Relaxed structures: I4/mmm In(101) on P-3m1 Mg3Sb2(0001)

13 cells of In(101) on 7 of Mg3Sb2(0001), with [2-1-2] along [5-4-10]; the film is strained by +1.2% and +0.5% in the plane and −1.3% along its normal. The learned potential PET-MAD placed the film on the substrate, for up to three pairs of terminations. DFT then relaxed up to 6 Å on each side of the interface, with the rest of the substrate held and the rest of the film rigid, and the same atoms of each slab alone.

The interface (In65Mg84Sb56), relaxed in r2SCAN+rVV10:
205
Lattice="-2.2795 11.8448 0 -9.1181 -7.8965 0 0 0 53.76" pbc="T T F"
Mg -9.12 -2.626 7.047
Mg -4.561 -2.626 7.047
Mg -6.841 1.322 7.047
Mg -2.282 1.322 7.047
Mg -9.12 5.27 7.047
Mg -4.561 5.27 7.047
Mg -2.282 9.219 7.047
Sb -9.12 -5.259 7.759
Sb -6.84 -1.31 7.759
Sb -2.281 -1.31 7.759
Sb -9.12 2.638 7.759
Sb -4.561 2.638 7.759
Sb -6.84 6.586 7.759
Sb -2.281 6.586 7.759
Mg -6.831 -3.945 9.495
Mg -9.11 0.003 9.495
Mg -4.551 0.003 9.495
Mg -11.39 3.952 9.495
Mg -6.831 3.952 9.495
Mg -2.272 3.952 9.495
Mg -4.551 7.9 9.495
Sb -9.117 -2.633 11.084
Sb -4.558 -2.633 11.084
Sb -6.838 1.315 11.084
Sb -2.279 1.315 11.084
Sb -9.117 5.263 11.084
Sb -4.558 5.263 11.084
Sb -2.279 9.211 11.084
Mg -9.118 -5.264 12.09
Mg -6.839 -1.316 12.09
Mg -2.28 -1.316 12.09
Mg -9.118 2.632 12.09
Mg -4.559 2.632 12.09
Mg -6.839 6.58 12.09
Mg -2.28 6.58 12.09
Mg -9.118 -2.632 14.007
Mg -4.559 -2.632 14.007
Mg -6.839 1.316 14.007
Mg -2.28 1.316 14.007
Mg -9.118 5.264 14.007
Mg -4.559 5.264 14.007
Mg -2.28 9.213 14.007
Sb -9.118 -5.264 15.013
Sb -6.839 -1.316 15.013
Sb -2.28 -1.316 15.013
Sb -9.118 2.632 15.013
Sb -4.559 2.632 15.013
Sb -6.839 6.58 15.013
Sb -2.28 6.58 15.013
Mg -6.839 -3.948 16.65
Mg -9.118 0 16.65
Mg -4.559 0 16.65
Mg 0 0 16.65
Mg -6.839 3.948 16.65
Mg -2.28 3.948 16.65
Mg -4.559 7.897 16.65
Sb -9.118 -2.632 18.287
Sb -4.559 -2.632 18.287
Sb -6.839 1.316 18.287
Sb -2.28 1.316 18.287
Sb -9.118 5.264 18.287
Sb -4.559 5.264 18.287
Sb -2.28 9.213 18.287
Mg -9.118 -5.264 19.293
Mg -6.839 -1.316 19.293
Mg -2.28 -1.316 19.293
Mg -9.118 2.632 19.293
Mg -4.559 2.632 19.293
Mg -6.839 6.58 19.293
Mg -2.28 6.58 19.293
Mg -9.118 -2.632 21.21
Mg -4.559 -2.632 21.21
Mg -6.839 1.316 21.21
Mg -2.28 1.316 21.21
Mg -9.118 5.264 21.21
Mg -4.559 5.264 21.21
Mg -2.28 9.213 21.21
Sb -9.118 -5.264 22.216
Sb -6.839 -1.316 22.216
Sb -2.28 -1.316 22.216
Sb -9.118 2.632 22.216
Sb -4.559 2.632 22.216
Sb -6.839 6.58 22.216
Sb -2.28 6.58 22.216
Mg -6.839 -3.948 23.853
Mg -9.118 0 23.853
Mg -4.559 0 23.853
Mg 0 0 23.853
Mg -6.839 3.948 23.853
Mg -2.28 3.948 23.853
Mg -4.559 7.897 23.853
Sb -9.118 -2.632 25.491
Sb -4.559 -2.632 25.491
Sb -6.839 1.316 25.491
Sb -2.28 1.316 25.491
Sb -9.118 5.264 25.491
Sb -4.559 5.264 25.491
Sb -2.28 9.213 25.491
Mg -9.118 -5.264 26.496
Mg -6.839 -1.316 26.496
Mg -2.28 -1.316 26.496
Mg -9.118 2.632 26.496
Mg -4.559 2.632 26.496
Mg -6.839 6.58 26.496
Mg -2.28 6.58 26.496
Mg -9.118 -2.632 28.413
Mg -4.559 -2.632 28.413
Mg -6.839 1.316 28.413
Mg -2.28 1.316 28.413
Mg -9.118 5.264 28.413
Mg -4.559 5.264 28.413
Mg -2.28 9.213 28.413
Sb -9.121 -5.267 29.409
Sb -6.841 -1.321 29.398
Sb -2.287 -1.316 29.433
Sb -9.117 2.63 29.426
Sb -4.559 2.637 29.407
Sb -6.842 6.579 29.401
Sb -2.27 6.581 29.422
Mg -9.118 -7.888 31.031
Mg -4.636 0.024 31.047
Mg -6.813 3.963 31.025
Mg -4.569 7.873 31.039
Mg -6.864 -3.936 31.086
Mg -9.087 -0.048 31.066
Mg -2.244 3.947 31.062
Sb -9.076 -2.696 32.73
Sb -4.613 -2.647 32.664
Sb -6.844 1.282 32.666
Sb -2.32 1.341 32.653
Sb -9.139 5.288 32.656
Sb -4.473 5.321 32.653
Sb -2.286 9.227 32.675
Mg -2.333 -1.3 33.638
Mg -9.097 2.647 33.648
Mg -4.638 2.711 33.592
Mg -6.768 6.521 33.593
Mg -6.862 -1.293 33.829
Mg -2.189 6.593 33.792
Mg -9.171 -5.356 33.859
In -5.089 -3.147 35.74
In -2.687 1.755 35.765
In -8.791 5.842 35.766
In -2.396 9.175 35.786
In -8.209 -3.298 35.894
In -4.615 6.949 35.947
In -5.815 0.761 35.96
In -2.164 4.764 36.233
In -8.931 -0.368 36.273
In -5.388 3.933 36.334
In -9.077 -7.518 36.367
In -8.34 2.828 36.494
In -3.006 -1.177 36.559
In -7.813 -5.761 38.795
In -4.884 -4.229 38.756
In -7.736 -2.493 38.848
In -4.942 -0.98 38.844
In -4.366 5.66 38.821
In -1.466 7.188 38.835
In -4.147 8.924 38.829
In -1.797 0.622 38.897
In -7.511 0.902 38.875
In -4.532 2.313 38.866
In -10.445 2.604 38.879
In -1.495 3.787 38.931
In -7.357 4.41 38.905
In -6.842 -4.143 41.444
In -3.861 -2.624 41.444
In -9.647 -2.321 41.444
In -6.666 -0.802 41.444
In -3.686 0.716 41.444
In -9.472 1.02 41.444
In -0.705 2.235 41.444
In -6.491 2.539 41.444
In -3.51 4.057 41.444
In -9.297 4.361 41.444
In -6.316 5.88 41.444
In -3.335 7.398 41.444
In -3.159 10.739 41.444
In -8.949 -7.365 44.033
In -8.774 -4.024 44.033
In -5.793 -2.505 44.033
In -2.812 -0.987 44.033
In -8.598 -0.683 44.033
In -5.617 0.836 44.033
In -2.636 2.354 44.033
In -8.423 2.658 44.033
In -5.442 4.176 44.033
In -2.461 5.695 44.033
In -8.248 5.999 44.033
In -5.267 7.517 44.033
In -2.286 9.036 44.033
In -7.912 -5.722 46.718
In -4.931 -4.203 46.718
In -7.736 -2.381 46.718
In -4.755 -0.863 46.718
In -1.774 0.656 46.718
In -7.561 0.96 46.718
In -4.58 2.478 46.718
In -10.366 2.782 46.718
In -1.599 3.997 46.718
In -7.385 4.301 46.718
In -4.404 5.819 46.718
In -1.424 7.338 46.718
In -4.229 9.16 46.718

The strained slab of I4/mmm In(101) alone (In65), relaxed in r2SCAN+rVV10:
65
Lattice="-2.2795 11.8448 0 -9.1181 -7.8965 0 0 0 24" pbc="T T F"
In -8.917 -7.399 6.741
In -8.743 -4.056 6.748
In -5.734 -2.553 6.739
In -2.766 -1.027 6.742
In -8.543 -0.739 6.745
In -5.579 0.792 6.749
In -8.396 2.609 6.738
In -5.414 4.127 6.745
In -2.43 5.651 6.741
In -8.216 5.953 6.734
In -5.228 7.467 6.74
In -2.248 8.983 6.743
In -2.6 2.319 6.757
In -7.87 -5.806 9.412
In -7.673 -2.466 9.413
In -4.707 -0.961 9.414
In -10.495 -0.651 9.411
In -1.731 0.566 9.418
In -7.527 0.874 9.413
In -4.542 2.384 9.418
In -10.334 2.693 9.411
In -1.548 3.912 9.421
In -7.355 4.21 9.409
In -4.359 5.717 9.412
In -7.163 7.533 9.412
In -4.191 9.062 9.413
In -6.834 -4.173 11.991
In -3.853 -2.654 11.991
In -9.64 -2.351 11.991
In -6.659 -0.832 11.991
In -3.678 0.686 11.991
In -9.465 0.99 11.991
In -0.697 2.205 11.991
In -6.484 2.509 11.991
In -3.503 4.027 11.991
In -9.289 4.331 11.991
In -6.308 5.85 11.991
In -3.327 7.368 11.991
In -3.152 10.709 11.991
In -8.942 -7.395 14.581
In -8.766 -4.054 14.581
In -5.785 -2.535 14.581
In -2.804 -1.017 14.581
In -8.591 -0.713 14.581
In -5.61 0.806 14.581
In -2.629 2.324 14.581
In -8.416 2.628 14.581
In -5.435 4.146 14.581
In -2.454 5.665 14.581
In -8.24 5.969 14.581
In -5.259 7.487 14.581
In -2.278 9.006 14.581
In -7.904 -5.752 17.266
In -4.923 -4.233 17.266
In -7.729 -2.411 17.266
In -4.748 -0.893 17.266
In -1.767 0.626 17.266
In -7.553 0.93 17.266
In -4.572 2.448 17.266
In -10.359 2.752 17.266
In -1.591 3.967 17.266
In -7.378 4.271 17.266
In -4.397 5.789 17.266
In -1.416 7.308 17.266
In -4.222 9.13 17.266
